Relaxed crystal structures

La3Tl (Pm-3m), relaxed in PBE:
{"group": "Pm-3m", "cell": {"a": 5.083}, "sites": [["La", "3c", 0, 0.5, 0.5], ["Tl", "1a", 0, 0, 0]]}

BaLa3 (Pm-3m), relaxed in PBE:
{"group": "Pm-3m", "cell": {"a": 5.456}, "sites": [["La", "3c", 0, 0.5, 0.5], ["Ba", "1a", 0, 0, 0]]}

Ca3Mg (Pm-3m), relaxed in PBE:
{"group": "Pm-3m", "cell": {"a": 5.264}, "sites": [["Ca", "3c", 0, 0.5, 0.5], ["Mg", "1a", 0, 0, 0]]}

Ca3Ir (Pm-3m), relaxed in PBE:
{"group": "Pm-3m", "cell": {"a": 4.704}, "sites": [["Ca", "3c", 0, 0.5, 0.5], ["Ir", "1a", 0, 0, 0]]}

Sr3Pb (Pm-3m), relaxed in PBE:
{"group": "Pm-3m", "cell": {"a": 5.434}, "sites": [["Sr", "3c", 0, 0.5, 0.5], ["Pb", "1a", 0, 0, 0]]}
